Relaxed crystal structures

CaFeIn (I4/mmm), relaxed in r2SCAN:
{"group": "I4/mmm", "cell": {"a": 3.266, "c": 25.317}, "sites": [["Ca", "4e", 0, 0, 0.0697], ["Fe", "4e", 0, 0, 0.2289], ["In", "4e", 0, 0, 0.3385]]}

CaFeIn (Pnma), relaxed in r2SCAN:
{"group": "Pnma", "cell": {"a": 7.714, "b": 4.815, "c": 7.548}, "sites": [["Ca", "4c", 0.0085, 0.25, 0.6915], ["Fe", "4c", 0.3353, 0.25, 0.4301], ["In", "4c", 0.1938, 0.25, 0.099]]}

CaFeIn (P4mm), relaxed in r2SCAN:
{"group": "P4mm", "cell": {"a": 3.853, "c": 28.442}, "sites": [["Fe", "2c", 0.5, 0, 0], ["Fe", "1a", 0, 0, 0.0544], ["Fe", "1b", 0.5, 0.5, 0.0522], ["Fe", "2c", 0.5, 0, 0.1093], ["In", "1a", 0, 0, 0.1761], ["In", "1a", 0, 0, 0.2998], ["In", "1a", 0, 0, 0.4342], ["In", "1a", 0, 0, 0.5679], ["In", "1a", 0, 0, 0.7033], ["In", "1a", 0, 0, 0.8351], ["Ca", "1b", 0.5, 0.5, 0.2327], ["Ca", "1b", 0.5, 0.5, 0.3668], ["Ca", "1b", 0.5, 0.5, 0.5012], ["Ca", "1b", 0.5, 0.5, 0.6354], ["Ca", "1b", 0.5, 0.5, 0.769], ["Ca", "1b", 0.5, 0.5, 0.9043]]}

CaFeIn (Cmmm), relaxed in r2SCAN:
{"group": "Cmmm", "cell": {"a": 5.373, "b": 77.849, "c": 4.031}, "sites": [["Fe", "2d", 0, 0, 0.5], ["Fe", "2c", 0.5, 0, 0.5], ["Fe", "4g", 0.2551, 0, 0], ["Fe", "4i", 0, 0.0256, 0], ["Fe", "4i", 0, 0.4721, 0], ["Fe", "8q", 0.249, 0.0273, 0.5], ["In", "4i", 0, 0.0585, 0], ["In", "4i", 0, 0.4023, 0], ["In", "4i", 0, 0.1279, 0], ["In", "4i", 0, 0.3339, 0], ["In", "4i", 0, 0.1967, 0], ["In", "4i", 0, 0.2654, 0], ["Ca", "4j", 0, 0.4378, 0.5], ["Ca", "4j", 0, 0.0944, 0.5], ["Ca", "4j", 0, 0.369, 0.5], ["Ca", "4j", 0, 0.1632, 0.5], ["Ca", "4j", 0, 0.3005, 0.5], ["Ca", "4j", 0, 0.2319, 0.5]]}

CaFeIn (I4/mmm), relaxed in r2SCAN:
{"group": "I4/mmm", "cell": {"a": 3.93, "c": 234.57}, "sites": [["Fe", "4c", 0, 0.5, 0], ["Fe", "4e", 0, 0, 0.0064], ["Fe", "4e", 0, 0, 0.4936], ["Fe", "8g", 0, 0.5, 0.0128], ["Fe", "4e", 0, 0, 0.0191], ["Fe", "4e", 0, 0, 0.4809], ["Fe", "8g", 0, 0.5, 0.0255], ["Fe", "4e", 0, 0, 0.0318], ["Fe", "4e", 0, 0, 0.4682], ["Fe", "8g", 0, 0.5, 0.0384], ["In", "4e", 0, 0, 0.0462], ["In", "4e", 0, 0, 0.0605], ["In", "4e", 0, 0, 0.0766], ["In", "4e", 0, 0, 0.0924], ["In", "4e", 0, 0, 0.1084], ["In", "4e", 0, 0, 0.1243], ["In", "4e", 0, 0, 0.1403], ["In", "4e", 0, 0, 0.1563], ["In", "4e", 0, 0, 0.1723], ["In", "4e", 0, 0, 0.1881], ["In", "4e", 0, 0, 0.2042], ["In", "4e", 0, 0, 0.22], ["In", "4e", 0, 0, 0.2364], ["Ca", "4e", 0, 0, 0.4475], ["Ca", "4e", 0, 0, 0.4315], ["Ca", "4e", 0, 0, 0.4155], ["Ca", "4e", 0, 0, 0.3996], ["Ca", "4e", 0, 0, 0.3836], ["Ca", "4e", 0, 0, 0.3677], ["Ca", "4e", 0, 0, 0.3517], ["Ca", "4e", 0, 0, 0.3357], ["Ca", "4e", 0, 0, 0.3198], ["Ca", "4e", 0, 0, 0.3038], ["Ca", "4e", 0, 0, 0.2879], ["Ca", "4e", 0, 0, 0.2719], ["Ca", "4e", 0, 0, 0.2561]]}

CaFeIn (Imma), relaxed in r2SCAN:
{"group": "Imma", "cell": {"a": 5.43, "b": 4.022, "c": 153.249}, "sites": [["Fe", "4e", 0, 0.25, 0.0068], ["Fe", "4e", 0, 0.25, 0.4932], ["Fe", "8i", 0.2496, 0.25, 0.9932], ["Fe", "4e", 0, 0.25, 0.9794], ["Fe", "4e", 0, 0.25, 0.5204], ["Fe", "8i", 0.2447, 0.25, 0.0203], ["Fe", "4e", 0, 0.25, 0.0352], ["Fe", "4e", 0, 0.25, 0.4673], ["Fe", "8i", 0.2554, 0.25, 0.9658], ["In", "4e", 0, 0.25, 0.9503], ["In", "4e", 0, 0.25, 0.9155], ["In", "4e", 0, 0.25, 0.8806], ["In", "4e", 0, 0.25, 0.8457], ["In", "4e", 0, 0.25, 0.8109], ["In", "4e", 0, 0.25, 0.7761], ["In", "4e", 0, 0.25, 0.5681], ["In", "4e", 0, 0.25, 0.6027], ["In", "4e", 0, 0.25, 0.6373], ["In", "4e", 0, 0.25, 0.672], ["In", "4e", 0, 0.25, 0.7066], ["In", "4e", 0, 0.25, 0.7413], ["Ca", "4e", 0, 0.25, 0.4496], ["Ca", "4e", 0, 0.25, 0.4148], ["Ca", "4e", 0, 0.25, 0.3801], ["Ca", "4e", 0, 0.25, 0.3454], ["Ca", "4e", 0, 0.25, 0.3107], ["Ca", "4e", 0, 0.25, 0.276], ["Ca", "4e", 0, 0.25, 0.0673], ["Ca", "4e", 0, 0.25, 0.1021], ["Ca", "4e", 0, 0.25, 0.137], ["Ca", "4e", 0, 0.25, 0.1718], ["Ca", "4e", 0, 0.25, 0.2066], ["Ca", "4e", 0, 0.25, 0.2413]]}

CaFeIn (P-62m), relaxed in r2SCAN:
{"group": "P-62m", "cell": {"a": 7.45, "c": 4.302}, "sites": [["Ca", "3g", 0.5876, 0, 0.5], ["In", "3f", 0.2478, 0, 0], ["Fe", "2c", "1/3", "2/3", 0], ["Fe", "1b", 0, 0, 0.5]]}

CaFeIn (P2/m), relaxed in r2SCAN:
{"group": "P2/m", "cell": {"a": 5.089, "b": 3.936, "c": 55.007, "beta": 92.19}, "sites": [["Ca", "2m", 0.1101, 0, 0.1646], ["Ca", "2m", 0.1532, 0, 0.2697], ["Ca", "2m", 0.1953, 0, 0.3705], ["Ca", "2m", 0.2377, 0, 0.4712], ["Ca", "2m", 0.2801, 0, 0.5718], ["Ca", "2m", 0.3225, 0, 0.6725], ["Ca", "2m", 0.3643, 0, 0.7728], ["Ca", "2n", 0.4078, 0.5, 0.8794], ["Fe", "2m", 0.1127, 0, 0.0457], ["Fe", "2m", 0.2471, 0, 0.0012], ["Fe", "2m", 0.3839, 0, 0.9593], ["Fe", "2m", 0.4255, 0, 0.9185], ["Fe", "2n", 0.0659, 0.5, 0.9783], ["Fe", "2n", 0.1799, 0.5, 0.9348], ["Fe", "2n", 0.3253, 0.5, 0.0656], ["Fe", "2n", 0.4319, 0.5, 0.0213], ["In", "2m", 0.0828, 0, 0.0985], ["In", "2n", 0.1307, 0.5, 0.2154], ["In", "2n", 0.1734, 0.5, 0.3176], ["In", "2n", 0.2158, 0.5, 0.4184], ["In", "2n", 0.2582, 0.5, 0.519], ["In", "2n", 0.3006, 0.5, 0.6196], ["In", "2n", 0.3426, 0.5, 0.7202], ["In", "2n", 0.3837, 0.5, 0.8202]]}
